Relaxed point defects in ScGaO3 (P63cm)

Each is one defect in a periodic cell, named by the atoms that it adds and removes. Nearby atoms may have rearranged, and its site needn't be the most stable one. Unless it was free, the lattice is the bulk crystal's, which may come from another functional.

Ti in place of one Sc atom (Ga18O54Sc17Ti, atomic moments summing to 0.9 μB), relaxed in r2SCAN:
90
Lattice="8.579 4.9531 0 0 9.9061 0 0 0 11.5071" pbc="T T T"
Ti 0 3.302 0.247
Sc 5.719 3.302 0.443
Sc 2.86 8.255 0.435
Sc 2.851 1.656 0.456
Sc 5.729 6.608 0.456
Sc 8.578 11.546 0.456
O 1.868 3.439 1.201
O 4.595 4.943 1.214
O 1.984 6.461 1.207
O 7.765 6.57 1.201
O 4.852 8.393 1.207
O 7.527 9.803 1.2
O 1.743 9.909 1.207
O 4.859 11.413 1.214
O 7.703 13.361 1.214
O 2.862 1.665 2.858
O 5.732 6.59 2.857
O 2.86 8.253 2.87
O 8.563 11.55 2.858
O 5.718 13.205 2.885
Ga 1.885 3.303 3.127
Ga 4.766 4.949 3.137
Ga 1.895 6.607 3.13
Ga 7.638 6.62 3.127
Ga 4.768 8.241 3.13
Ga 1.915 9.911 3.13
Ga 7.634 9.885 3.127
Ga 4.767 11.556 3.137
Ga 7.623 13.207 3.137
O 0 3.301 3.186
O 0.004 0.003 3.417
O 2.852 4.953 3.417
O 5.721 9.897 3.418
O 1.892 3.156 5.048
O 4.924 4.954 5.031
O 1.816 6.748 5.023
O 7.507 6.689 5.048
O 4.686 8.104 5.024
O 2.076 9.911 5.023
O 7.758 9.967 5.049
O 4.686 11.693 5.031
O 7.546 13.069 5.031
Sc 2.865 4.951 5.742
Sc 5.717 9.911 5.742
Sc 8.575 14.854 5.742
Sc 0 3.302 6.097
Sc 2.868 1.655 6.202
Sc 5.719 3.302 6.192
Sc 5.719 6.594 6.202
Sc 2.859 8.254 6.183
Sc 8.571 11.561 6.202
O 0.87 1.518 6.944
O 1.109 4.947 6.943
O 6.6 8.392 6.944
O 3.754 3.447 6.984
O 6.828 4.931 6.984
O 3.723 6.469 6.97
O 0.882 8.399 6.97
O 3.974 9.895 6.971
O 6.576 11.433 6.984
O 2.861 1.652 8.637
O 0.001 3.303 8.624
O 0 6.606 8.638
O 5.72 6.604 8.638
O 5.72 3.303 8.704
O 2.861 8.256 8.663
Ga 0.951 1.658 8.857
Ga 3.814 3.3 8.903
Ga 0.95 4.949 8.857
Ga 6.669 4.954 8.903
Ga 3.815 6.608 8.894
Ga 0.956 8.253 8.894
Ga 6.679 8.255 8.858
Ga 3.809 9.907 8.894
Ga 6.675 11.56 8.903
O 0.004 0.005 9.191
O 2.855 4.956 9.191
O 5.721 9.902 9.191
O 1.035 1.804 10.763
O 3.869 3.161 10.809
O 0.779 4.947 10.763
O 6.523 4.972 10.809
O 3.902 6.741 10.794
O 1.027 8.108 10.794
O 6.764 8.106 10.763
O 3.649 9.914 10.793
O 6.765 11.676 10.809
Sc 0.006 0.006 11.502
Sc 2.852 4.955 11.502
Sc 5.722 9.898 11.502

Ti in place of one Sc atom (Ga18O54Sc17Ti, charge -1), loosely relaxed in r2SCAN:
90
Lattice="8.579 4.9531 0 0 9.9061 0 0 0 11.5071" pbc="T T T"
Ti 0.001 3.302 0.251
Sc 5.719 3.302 0.444
Sc 2.859 8.254 0.436
Sc 2.843 1.662 0.457
Sc 5.737 6.613 0.457
Sc 8.577 11.541 0.458
O 1.827 3.438 1.198
O 4.592 4.945 1.198
O 1.981 6.457 1.192
O 7.785 6.602 1.197
O 4.856 8.396 1.192
O 7.546 9.771 1.197
O 1.74 9.911 1.191
O 4.859 11.409 1.199
O 7.706 13.363 1.201
O 2.865 1.669 2.849
O 5.735 6.588 2.847
O 5.72 3.302 2.874
O 2.862 8.255 2.856
O 8.557 11.551 2.851
Ga 1.882 3.305 3.137
Ga 4.765 4.951 3.134
Ga 1.893 6.607 3.126
Ga 7.643 6.624 3.136
Ga 4.773 8.241 3.125
Ga 1.914 9.915 3.125
Ga 7.636 9.883 3.137
Ga 4.768 11.558 3.135
Ga 7.625 13.209 3.136
O 8.578 8.257 3.181
O 2.856 4.957 3.421
O 0.006 9.907 3.424
O 5.721 9.9 3.423
O 4.928 4.951 5.036
O 1.814 6.752 5.024
O 4.683 8.099 5.023
O 2.083 9.909 5.025
O 4.685 11.695 5.034
O 7.543 13.066 5.036
O 1.899 3.156 5.06
O 7.505 6.682 5.058
O 7.755 9.971 5.06
Sc 2.865 4.955 5.746
Sc 5.715 9.91 5.746
Sc 8.578 14.853 5.746
Sc 0 3.302 6.093
Sc 5.719 3.302 6.194
Sc 5.717 6.592 6.203
Sc 2.859 8.255 6.182
Sc 2.869 11.56 6.204
Sc 8.57 11.564 6.203
O 0.872 1.516 6.933
O 1.109 4.952 6.933
O 6.596 8.391 6.932
O 3.755 3.45 6.981
O 6.829 4.929 6.981
O 3.721 6.471 6.965
O 0.884 8.401 6.963
O 3.974 9.894 6.966
O 6.572 11.434 6.981
O 2.86 1.65 8.64
O 0.001 3.299 8.603
O 0 6.606 8.642
O 5.719 6.602 8.644
O 5.717 3.3 8.713
O 2.858 8.254 8.667
Ga 0.946 4.942 8.85
Ga 0.947 1.659 8.851
Ga 3.809 3.3 8.905
Ga 6.672 4.955 8.905
Ga 3.816 6.607 8.895
Ga 0.955 8.25 8.892
Ga 6.683 8.256 8.85
Ga 3.807 9.905 8.894
Ga 6.676 11.555 8.906
O 2.852 4.959 9.206
O 0.009 9.906 9.204
O 5.716 9.898 9.205
O 1.016 1.837 10.766
O 3.866 3.159 10.822
O 0.756 4.913 10.765
O 6.526 4.977 10.822
O 3.907 6.74 10.807
O 1.024 8.104 10.805
O 6.808 8.106 10.767
O 3.648 9.921 10.805
O 6.769 11.675 10.823
Sc 0.006 0.014 11.503
Sc 2.842 4.949 11.503
Sc 5.731 9.891 11.503

Ta in place of one Sc atom (Ga18O54Sc17Ta, charge +2), loosely relaxed in r2SCAN:
90
Lattice="8.579 4.9531 0 0 9.9061 0 0 0 11.5071" pbc="T T T"
Sc 2.859 4.952 0.004
Sc 5.696 6.628 0.463
Sc 2.894 8.247 0.464
Sc 8.564 8.288 0.463
Sc 8.564 11.524 0.463
Sc 2.895 11.562 0.464
Sc 5.696 13.181 0.462
O 1.973 3.419 1.191
O 4.628 4.951 1.191
O 7.768 6.356 1.185
O 1.972 6.485 1.191
O 4.846 8.394 1.219
O 1.618 9.904 1.183
O 7.461 9.905 1.218
O 4.848 11.415 1.218
O 7.768 13.454 1.189
O 5.742 6.609 2.846
O 8.557 8.236 2.846
O 2.852 8.278 2.846
O 2.852 11.529 2.845
O 8.557 11.571 2.846
O 5.742 13.195 2.847
Ga 1.898 3.289 3.126
Ga 4.777 4.949 3.126
Ga 1.897 6.612 3.126
Ga 7.627 6.596 3.157
Ga 4.765 8.254 3.151
Ga 1.898 9.904 3.157
Ga 7.62 9.903 3.151
Ga 4.765 11.551 3.15
Ga 7.627 13.211 3.159
O 2.858 4.951 3.403
O 5.716 9.903 3.44
O 8.577 14.857 3.451
O 1.822 3.157 5.017
O 4.929 4.951 5.018
O 1.822 6.745 5.018
O 7.54 6.748 5.037
O 4.682 8.11 5.036
O 2.072 9.905 5.038
O 7.788 9.905 5.035
O 4.682 11.698 5.035
O 7.54 13.061 5.04
Sc 2.858 4.951 5.745
Sc 8.577 4.952 5.745
Sc 5.718 9.904 5.773
Sc 5.715 6.606 6.188
Sc 2.863 8.253 6.187
Sc 8.575 8.257 6.187
Sc 2.862 11.555 6.187
Sc 8.574 11.55 6.188
Sc 5.715 13.202 6.187
O 0.87 1.508 6.966
O 3.734 3.434 6.978
O 1.106 4.951 6.978
O 6.835 4.951 6.964
O 3.733 6.468 6.978
O 0.87 8.395 6.963
O 6.596 8.384 6.99
O 3.962 9.904 6.99
O 6.595 11.424 6.991
O 2.849 1.655 8.698
O 0.008 3.295 8.699
O 5.719 3.313 8.698
O 0.008 6.609 8.697
O 5.719 6.591 8.696
O 2.848 8.249 8.697
Ga 0.959 1.662 8.849
Ga 6.658 4.952 8.847
Ga 0.958 8.243 8.847
Ga 3.81 3.303 8.894
Ga 0.954 4.952 8.894
Ga 3.81 6.601 8.894
Ga 6.673 8.249 8.906
Ga 3.806 9.904 8.906
Ga 6.674 11.561 8.908
O -0.001 0 9.244
O 2.858 4.952 9.222
O 5.717 9.905 9.228
O 0.962 1.666 10.809
O 3.896 3.153 10.812
O 0.781 4.952 10.812
O 6.649 4.952 10.806
O 3.897 6.75 10.812
O 6.759 8.099 10.821
O 0.962 8.236 10.806
O 3.632 9.903 10.821
O 6.759 11.708 10.822
Ta 8.572 4.948 11.468
Sc 5.717 9.904 11.5

Ru in place of one Sc atom (Ga18O54RuSc17, charge -1), loosely relaxed in r2SCAN:
90
Lattice="8.579 4.9531 0 0 9.9061 0 0 0 11.5071" pbc="T T T"
Sc 0.007 0.038 0.011
Sc 2.822 4.937 0.01
Sc 5.749 9.88 0.009
Ru 0.001 3.3 0.26
Sc 2.86 8.252 0.432
Sc 2.818 1.671 0.467
Sc 5.72 3.302 0.454
Sc 0.001 6.553 0.466
Sc 5.761 6.631 0.467
O 1.94 3.462 1.248
O 4.606 4.949 1.223
O 1.988 6.471 1.226
O 7.754 6.49 1.248
O 4.836 8.391 1.227
O 7.462 9.849 1.247
O 1.753 9.896 1.227
O 4.85 11.419 1.223
O 7.704 13.347 1.224
O 2.856 1.654 2.89
O 5.728 6.601 2.888
O 2.86 8.251 2.906
O 8.573 11.546 2.889
O 5.719 13.206 2.905
Ga 1.885 3.306 3.138
Ga 4.768 4.955 3.138
Ga 1.9 6.605 3.145
Ga 7.643 6.617 3.137
Ga 4.765 8.245 3.145
Ga 1.913 9.904 3.145
Ga 7.628 9.881 3.136
Ga 4.761 11.556 3.139
Ga 7.628 13.2 3.139
O -0.001 3.3 3.265
O 2.86 4.961 3.451
O 0.009 9.897 3.452
O 5.708 9.899 3.451
O 4.925 4.955 5.039
O 1.816 6.749 5.043
O 4.684 8.101 5.043
O 2.078 9.909 5.043
O 4.684 11.694 5.04
O 7.547 13.067 5.041
O 1.918 3.158 5.064
O 7.496 6.663 5.062
O 7.742 9.987 5.063
Sc 2.867 4.951 5.756
Sc 5.714 9.912 5.755
Sc 8.575 14.851 5.756
Sc 0 3.301 6.059
Sc 5.719 3.301 6.197
Sc 5.717 6.589 6.215
Sc 2.859 8.253 6.203
Sc 2.872 11.562 6.215
Sc 8.567 11.564 6.215
O 0.87 1.527 6.943
O 1.1 4.941 6.942
O 6.608 8.387 6.941
O 3.762 3.449 6.986
O 6.827 4.923 6.987
O 3.717 6.467 6.979
O 0.884 8.404 6.978
O 3.978 9.889 6.978
O 6.569 11.437 6.987
O 0 3.301 8.617
O 5.711 6.594 8.616
O 2.874 11.554 8.614
O 8.575 11.57 8.615
O 5.72 3.303 8.695
O 2.86 8.255 8.658
Ga 0.954 1.663 8.86
Ga 3.815 3.295 8.908
Ga 0.942 4.946 8.859
Ga 6.666 4.955 8.908
Ga 3.811 6.601 8.907
Ga 6.683 8.249 8.858
Ga 0.952 8.258 8.906
Ga 3.816 9.905 8.906
Ga 6.678 11.562 8.908
O 2.856 4.944 9.184
O 8.573 4.961 9.185
O 5.728 9.908 9.184
O 1.105 1.751 10.74
O 0.79 5.029 10.738
O 6.685 8.078 10.739
O 3.879 3.162 10.807
O 6.521 4.966 10.807
O 3.891 6.732 10.798
O 1.025 8.119 10.797
O 3.659 9.908 10.798
O 6.758 11.681 10.807

Ru in place of one Sc atom (Ga18O54RuSc17, charge +1, atomic moments summing to 2 μB), loosely relaxed in r2SCAN:
90
Lattice="8.579 4.9531 0 0 9.9061 0 0 0 11.5071" pbc="T T T"
Sc 2.865 4.967 0.002
Sc 0.009 9.892 0.004
Sc 5.704 9.902 0.001
Ru 0 3.301 0.263
Sc 2.858 8.253 0.446
Sc 5.72 13.207 0.448
Sc 0 6.611 0.469
Sc 5.712 6.598 0.47
Sc 2.866 11.552 0.47
O 1.792 3.441 1.213
O 4.588 4.938 1.215
O 1.977 6.456 1.2
O 7.804 6.633 1.212
O 4.859 8.389 1.199
O 7.563 9.736 1.211
O 1.743 9.916 1.199
O 4.866 11.407 1.215
O 7.703 13.369 1.217
O 2.865 1.682 2.836
O 5.746 6.579 2.835
O 8.547 11.544 2.836
O 2.861 8.253 2.854
O 5.719 13.205 2.877
Ga 4.767 4.944 3.148
Ga 1.891 6.604 3.13
Ga 4.773 8.239 3.13
Ga 1.915 9.917 3.129
Ga 4.771 11.558 3.148
Ga 7.62 13.209 3.148
Ga 1.882 3.302 3.155
Ga 7.639 6.624 3.154
Ga 7.638 9.884 3.155
O -0.001 3.301 3.301
O 0.002 0.009 3.406
O 2.85 4.948 3.406
O 5.728 9.897 3.406
O 4.918 4.953 5.036
O 1.814 6.747 5.018
O 4.688 8.103 5.018
O 2.076 9.913 5.017
O 4.687 11.686 5.036
O 7.55 13.074 5.036
O 1.936 3.156 5.061
O 7.485 6.65 5.061
O 7.736 10.004 5.062
Sc 2.868 4.955 5.759
Sc 5.712 9.911 5.76
Sc 8.576 14.848 5.759
Sc 0.001 3.301 6.012
Sc 5.716 6.59 6.214
Sc 2.859 8.254 6.178
Sc 2.871 11.559 6.215
Sc 8.568 11.565 6.215
Sc 5.719 13.206 6.199
O 0.867 1.531 6.934
O 1.098 4.938 6.934
O 6.614 8.385 6.933
O 3.764 3.444 7.006
O 6.82 4.922 7.007
O 3.722 6.474 6.984
O 0.888 8.396 6.983
O 3.969 9.89 6.984
O 6.571 11.442 7.008
O 0 3.302 8.638
O 2.847 1.649 8.669
O 0.006 6.594 8.671
O 5.723 6.613 8.671
O 2.86 8.254 8.696
Ga 0.938 1.666 8.835
O 5.718 3.301 8.766
Ga 0.947 4.933 8.835
Ga 6.692 8.258 8.835
Ga 3.807 3.299 8.917
Ga 6.672 4.956 8.917
Ga 3.813 6.61 8.898
Ga 0.958 8.25 8.897
Ga 3.806 9.903 8.898
Ga 6.676 11.553 8.917
O 0.018 0.014 9.22
O 2.838 4.962 9.219
O 5.721 9.882 9.22
O 1.007 1.854 10.777
O 3.846 3.166 10.835
O 0.748 4.898 10.776
O 6.538 4.987 10.835
O 3.912 6.734 10.809
O 1.018 8.103 10.807
O 6.821 8.103 10.776
O 3.648 9.926 10.809
O 6.771 11.653 10.835

Ru in place of one Sc atom (Ga18O54RuSc17, charge +3, atomic moments summing to 1.9 μB), loosely relaxed in r2SCAN:
90
Lattice="8.579 4.9531 0 0 9.9061 0 0 0 11.5071" pbc="T T T"
Sc 2.858 4.952 0.009
Sc 5.688 6.639 0.46
Sc 2.905 8.246 0.46
Sc 8.561 8.296 0.458
Sc 8.56 11.512 0.458
Sc 2.902 11.562 0.457
Sc 5.687 13.17 0.456
O 7.79 6.316 1.145
O 1.576 9.903 1.147
O 7.791 13.495 1.148
O 1.968 3.41 1.183
O 4.639 4.951 1.182
O 1.967 6.494 1.182
O 4.846 8.395 1.221
O 7.462 9.904 1.219
O 4.846 11.415 1.218
O 5.765 6.611 2.827
O 8.544 8.217 2.826
O 2.844 8.298 2.827
O 2.844 11.508 2.825
O 8.543 11.589 2.825
O 5.764 13.193 2.826
Ga 1.896 3.284 3.118
Ga 4.783 4.949 3.118
Ga 1.894 6.617 3.118
Ga 4.768 8.258 3.149
Ga 7.615 9.902 3.147
Ga 4.767 11.546 3.147
Ga 7.631 6.59 3.175
Ga 1.89 9.904 3.175
Ga 7.629 13.216 3.175
O 2.858 4.951 3.395
O 5.717 9.902 3.441
O 8.576 14.856 3.439
O 1.818 3.151 5.01
O 4.936 4.951 5.01
O 7.544 6.741 5.049
O 1.818 6.751 5.01
O 4.68 8.107 5.031
O 2.063 9.905 5.049
O 7.792 9.905 5.029
O 4.68 11.701 5.029
O 7.544 13.068 5.049
Sc 2.858 4.951 5.74
Sc 8.577 4.951 5.751
Sc 5.718 9.904 5.776
Sc 5.713 6.609 6.185
Sc 2.865 8.252 6.183
Sc 8.574 8.261 6.183
Sc 8.573 11.547 6.184
Sc 2.867 11.557 6.184
Sc 5.713 13.199 6.182
O 0.864 1.498 6.981
O 3.737 3.432 6.977
O 1.103 4.952 6.978
O 6.845 4.95 6.981
O 3.735 6.471 6.979
O 0.864 8.404 6.98
O 6.598 8.381 6.994
O 3.958 9.904 6.994
O 6.597 11.428 6.996
O 2.848 1.657 8.717
O 0.011 3.295 8.719
O 5.718 3.315 8.721
O 0.011 6.61 8.719
O 5.718 6.589 8.717
O 2.846 8.247 8.719
Ga 0.966 1.673 8.848
Ga 6.646 4.952 8.847
Ga 0.964 8.233 8.846
Ga 3.808 3.307 8.893
Ga 0.959 4.953 8.893
Ga 3.808 6.597 8.894
Ga 6.673 8.251 8.913
Ga 3.807 9.905 8.913
Ga 6.673 11.56 8.915
O 2.858 4.952 9.225
O 5.718 9.905 9.238
O 8.577 4.954 9.292
O 0.945 1.635 10.807
O 3.894 3.155 10.815
O 0.783 4.951 10.816
O 6.687 4.952 10.807
O 3.896 6.748 10.816
O 6.762 8.094 10.831
O 0.942 8.268 10.807
O 3.628 9.903 10.832
O 6.762 11.713 10.833
Ru 8.576 4.951 11.465
Sc 5.717 9.904 11.504

Ru in place of one Sc atom (Ga18O54RuSc17, charge -3), loosely relaxed in r2SCAN:
90
Lattice="8.579 4.9531 0 0 9.9061 0 0 0 11.5071" pbc="T T T"
Sc 2.865 4.965 0.018
Sc 5.703 9.879 0.015
Sc 5.745 3.319 0.328
Sc 0.001 6.638 0.322
Sc 2.81 1.64 0.422
Sc 0.014 3.256 0.422
Sc 5.753 6.615 0.499
Sc 2.852 8.29 0.498
O 7.489 9.899 1.231
O 4.825 11.434 1.231
O 7.629 13.217 1.219
O 2 3.466 1.274
O 4.592 4.947 1.266
O 1.985 6.453 1.265
O 7.649 6.614 1.283
O 4.846 8.394 1.268
O 1.9 9.929 1.282
O 2.87 1.686 2.998
O 0.024 3.329 3
O 5.725 3.307 2.974
O 0.001 6.613 2.978
O 5.701 6.596 2.974
O 2.862 8.235 2.975
Ga 7.632 6.623 3.143
Ga 1.92 9.921 3.143
Ga 7.634 9.916 3.125
Ga 4.769 11.569 3.125
Ga 7.627 13.21 3.133
Ga 1.916 3.32 3.161
Ga 4.771 4.945 3.158
Ga 1.897 6.604 3.157
Ga 4.76 8.243 3.168
O 8.577 14.855 3.441
O 2.868 4.968 3.495
O 5.718 9.905 3.462
O 4.697 11.691 5.049
O 1.833 3.175 5.056
O 4.932 4.948 5.067
O 1.821 6.745 5.067
O 7.545 6.723 5.054
O 4.683 8.109 5.064
O 2.05 9.897 5.053
O 7.774 9.913 5.05
O 7.549 13.078 5.054
Sc 0 -0.001 5.773
Sc 2.86 4.953 5.761
Sc 5.717 9.901 5.754
Sc 2.857 1.656 6.195
Sc 0.005 3.302 6.196
Sc 5.721 6.587 6.232
Sc 2.847 8.247 6.23
Sc 8.572 11.544 6.207
Sc 5.711 13.196 6.209
O 0.895 1.55 6.95
O 6.59 8.382 6.944
O 3.966 9.899 6.943
O 3.71 3.452 6.954
O 1.134 4.94 6.954
O 6.835 4.92 6.981
O 3.731 6.458 6.973
O 0.847 8.378 6.977
O 6.589 11.413 6.962
O 5.725 6.585 8.576
O 2.848 8.248 8.574
O 8.553 8.286 8.581
O 2.901 11.549 8.581
O 8.571 11.476 8.592
O 5.65 13.158 8.592
Ga 1.007 1.743 8.928
Ga 3.793 3.296 8.899
Ga 0.957 4.934 8.898
Ga 6.707 4.86 8.918
Ga 3.824 6.617 8.919
Ga 0.865 8.239 8.913
Ga 6.659 8.229 8.882
Ga 3.798 9.882 8.882
Ga 6.677 11.564 8.906
O 0.099 0.156 9.084
O 5.699 9.87 9.123
O 2.861 4.956 9.178
O 1.219 2.115 10.716
O 6.226 5.109 10.749
O 1.314 7.948 10.743
O 3.893 3.18 10.781
O 0.806 4.963 10.78
O 3.899 6.754 10.798
O 6.74 8.129 10.771
O 3.669 9.902 10.77
O 6.655 11.53 10.778
Ru 8.157 14.123 10.913

Ru in place of one Sc atom (Ga18O54RuSc17, charge -2, atomic moments summing to 1 μB), loosely relaxed in r2SCAN:
90
Lattice="8.579 4.9531 0 0 9.9061 0 0 0 11.5071" pbc="T T T"
Sc 2.855 4.949 0.013
Sc 5.709 9.885 0.01
Sc 2.802 1.63 0.417
Sc 0.01 3.25 0.419
Sc 8.571 11.574 0.385
Sc 5.725 13.202 0.403
Sc 5.746 6.61 0.477
Sc 2.86 8.275 0.48
O 4.605 4.95 1.248
O 1.984 6.461 1.25
O 4.846 8.383 1.249
O 1.867 9.9 1.247
O 7.477 9.896 1.227
O 4.824 11.42 1.228
O 1.997 3.458 1.263
O 7.64 6.583 1.256
O 7.621 13.212 1.289
O 2.857 1.669 2.97
O 0.019 3.317 2.975
O 5.701 3.299 2.962
O 0.008 6.593 2.968
O 5.699 6.596 2.96
O 2.865 8.235 2.955
Ga 7.626 6.615 3.128
Ga 1.91 9.909 3.124
Ga 7.633 9.904 3.13
Ga 4.754 11.56 3.133
Ga 1.912 3.31 3.158
Ga 4.766 4.946 3.155
Ga 1.902 6.6 3.154
Ga 4.762 8.246 3.159
Ga 7.617 13.196 3.168
O 8.575 4.95 3.445
O 2.866 4.961 3.482
O 5.717 9.904 3.458
O 7.546 6.736 5.045
O 2.058 9.901 5.043
O 1.835 3.176 5.062
O 4.931 4.95 5.063
O 1.824 6.745 5.063
O 4.683 8.113 5.057
O 7.777 9.912 5.052
O 4.692 11.692 5.051
O 7.546 13.075 5.058
Sc 0.008 0.013 5.745
Sc 5.718 9.905 5.749
Sc 2.862 4.956 5.764
Sc 2.862 1.653 6.198
Sc 0.002 3.306 6.198
Sc 5.717 6.601 6.204
Sc 2.857 8.251 6.206
Sc 8.574 11.55 6.202
Sc 5.715 13.202 6.203
O 6.586 8.388 6.947
O 3.972 9.899 6.947
O 0.884 1.53 6.963
O 3.733 3.45 6.968
O 6.846 4.945 6.968
O 1.122 4.958 6.967
O 3.732 6.459 6.974
O 0.857 8.398 6.968
O 6.588 11.416 6.97
O 5.714 6.607 8.592
O 2.865 8.252 8.584
O 8.554 8.284 8.583
O 2.899 11.55 8.587
O 8.568 11.537 8.612
O 5.709 13.198 8.612
Ga 0.991 1.715 8.915
Ga 3.815 3.296 8.904
Ga 6.686 4.943 8.875
Ga 0.945 4.951 8.904
Ga 3.813 6.607 8.91
Ga 6.663 8.245 8.877
Ga 0.933 8.255 8.875
Ga 3.809 9.891 8.877
Ga 6.668 11.558 8.903
O 0.057 0.092 9.142
O 5.706 9.884 9.144
O 2.855 4.948 9.185
O 1.204 2.089 10.704
O 6.31 5.023 10.728
O 1.23 7.953 10.719
O 3.905 3.17 10.783
O 0.79 4.967 10.783
O 3.898 6.739 10.791
O 6.737 8.12 10.764
O 3.664 9.892 10.766
O 6.676 11.582 10.783
Ru 8.238 14.234 11.107

Ru in place of one Sc atom (Ga18O54RuSc17, atomic moments summing to 1 μB), loosely relaxed in r2SCAN:
90
Lattice="8.579 4.9531 0 0 9.9061 0 0 0 11.5071" pbc="T T T"
Sc 0.001 0.008 0.011
Sc 5.729 9.894 0.005
Ru 0.001 3.303 0.234
Sc 2.863 8.253 0.443
Sc 2.842 1.656 0.47
Sc 5.715 3.301 0.452
Sc 0.006 6.59 0.461
Sc 5.741 6.605 0.482
O 1.837 3.457 1.222
O 4.588 4.939 1.222
O 1.988 6.467 1.216
O 7.77 6.536 1.233
O 4.856 8.393 1.214
O 7.541 9.785 1.219
O 1.749 9.905 1.216
O 4.86 11.407 1.221
O 7.7 13.356 1.223
O 2.859 1.669 2.858
O 5.728 6.589 2.867
O 2.862 8.252 2.882
O 8.561 11.543 2.862
O 5.716 13.203 2.895
Ga 1.878 3.302 3.142
Ga 4.761 4.946 3.146
Ga 1.895 6.606 3.139
Ga 7.638 6.61 3.139
Ga 4.769 8.241 3.141
Ga 1.915 9.91 3.14
Ga 7.633 9.88 3.141
Ga 4.765 11.555 3.146
Ga 7.622 13.202 3.147
O 8.573 8.247 3.258
O 2.847 4.95 3.426
O 0.007 9.9 3.433
O 5.72 9.896 3.426
O 4.921 4.953 5.04
O 1.816 6.748 5.032
O 4.688 8.104 5.035
O 2.079 9.913 5.032
O 4.683 11.69 5.04
O 7.546 13.067 5.042
O 1.913 3.154 5.059
O 7.495 6.666 5.058
O 7.748 9.986 5.059
Sc 2.867 4.952 5.755
Sc 5.715 9.912 5.754
Sc 8.575 14.85 5.754
Sc 0 3.301 6.05
Sc 5.717 3.3 6.2
Sc 5.72 6.592 6.216
Sc 2.861 8.254 6.192
Sc 2.868 11.56 6.217
Sc 8.569 11.562 6.217
O 0.866 1.526 6.943
O 1.104 4.942 6.94
O 6.611 8.391 6.942
O 3.758 3.445 6.996
O 6.825 4.924 6.997
O 3.723 6.471 6.982
O 0.887 8.403 6.98
O 3.976 9.892 6.983
O 6.57 11.435 6.997
O 0.007 3.308 8.634
O 0 6.612 8.634
O 5.724 6.609 8.644
O 2.858 11.555 8.644
O 5.718 3.301 8.724
O 2.862 8.256 8.676
Ga 0.945 1.669 8.855
Ga 3.812 3.297 8.914
Ga 0.949 4.948 8.854
Ga 6.669 4.955 8.915
Ga 3.819 6.609 8.905
Ga 0.957 8.257 8.903
Ga 6.696 8.256 8.854
Ga 3.811 9.905 8.904
Ga 6.677 11.558 8.914
O 0.006 0.011 9.201
O 2.858 4.956 9.194
O 5.725 9.894 9.205
O 1.035 1.797 10.769
O 3.857 3.16 10.823
O 0.783 5.001 10.752
O 6.52 4.969 10.82
O 3.907 6.737 10.806
O 1.025 8.113 10.804
O 6.77 8.082 10.766
O 3.654 9.92 10.806
O 6.762 11.671 10.821
Sc 2.838 4.957 11.501

Ru in place of one Sc atom (Ga18O54RuSc17, charge +2, atomic moments summing to 2.9 μB), loosely relaxed in r2SCAN:
90
Lattice="8.579 4.9531 0 0 9.9061 0 0 0 11.5071" pbc="T T T"
Sc 0.011 9.877 0.002
Sc 5.692 9.907 -0.001
Ru 0.001 3.301 0.25
Sc 5.718 3.302 0.445
Sc 2.86 8.253 0.449
Sc 5.7 6.584 0.473
Sc 2.879 11.546 0.472
Sc 8.577 11.583 0.468
O 1.73 3.435 1.214
O 4.581 4.939 1.211
O 1.968 6.448 1.188
O 7.83 6.691 1.213
O 4.874 8.387 1.186
O 7.602 9.685 1.213
O 1.739 9.928 1.187
O 4.864 11.402 1.209
O 7.705 13.368 1.212
O 2.863 1.694 2.823
O 5.758 6.576 2.824
O 2.86 8.252 2.829
O 8.536 11.536 2.822
O 5.718 13.204 2.862
Ga 4.769 4.942 3.149
Ga 1.889 6.601 3.123
Ga 4.776 8.239 3.123
Ga 1.913 9.918 3.123
Ga 4.772 11.56 3.149
Ga 1.881 3.297 3.183
Ga 7.636 6.626 3.184
Ga 7.642 9.883 3.184
Ga 7.615 13.21 3.15
O 0 3.3 3.298
O 2.847 4.94 3.391
O 8.575 4.967 3.392
O 5.736 9.898 3.39
O 4.917 4.953 5.032
O 1.817 6.746 5.007
O 4.685 8.105 5.007
O 2.075 9.909 5.007
O 4.689 11.686 5.032
O 7.55 13.075 5.033
O 1.936 3.158 5.073
O 7.487 6.649 5.074
O 7.734 10.002 5.074
Sc 2.873 4.957 5.763
Sc 5.707 9.913 5.762
Sc 8.576 14.843 5.763
Sc 0 3.301 6.024
Sc 5.712 6.588 6.208
Sc 2.859 8.253 6.17
Sc 2.875 11.557 6.209
Sc 8.569 11.569 6.21
Sc 5.719 13.207 6.201
O 0.873 1.524 6.923
O 1.101 4.945 6.922
O 6.604 8.385 6.923
O 3.767 3.439 7.015
O 6.816 4.923 7.016
O 3.726 6.476 6.988
O 0.887 8.391 6.987
O 3.965 9.893 6.987
O 6.574 11.446 7.016
O 0 3.302 8.613
O 2.837 1.65 8.696
O 0.012 6.584 8.696
O 5.729 6.624 8.697
O 2.86 8.255 8.715
Ga 0.933 1.66 8.808
O 5.719 3.302 8.796
Ga 0.956 4.931 8.808
Ga 6.69 8.268 8.809
Ga 3.806 3.299 8.922
Ga 6.673 4.959 8.922
Ga 3.813 6.614 8.897
Ga 0.962 8.246 8.896
Ga 3.802 9.902 8.895
Ga 6.678 11.553 8.922
O 0.028 0.019 9.233
O 2.829 4.966 9.23
O 5.721 9.873 9.232
O 0.971 1.9 10.774
O 0.724 4.842 10.773
O 6.548 4.997 10.848
O 3.918 6.732 10.816
O 1.013 8.104 10.815
O 6.879 8.11 10.774
O 3.653 9.932 10.817
O 6.774 11.641 10.849
O 3.83 3.17 10.85
Sc 2.875 4.981 11.505
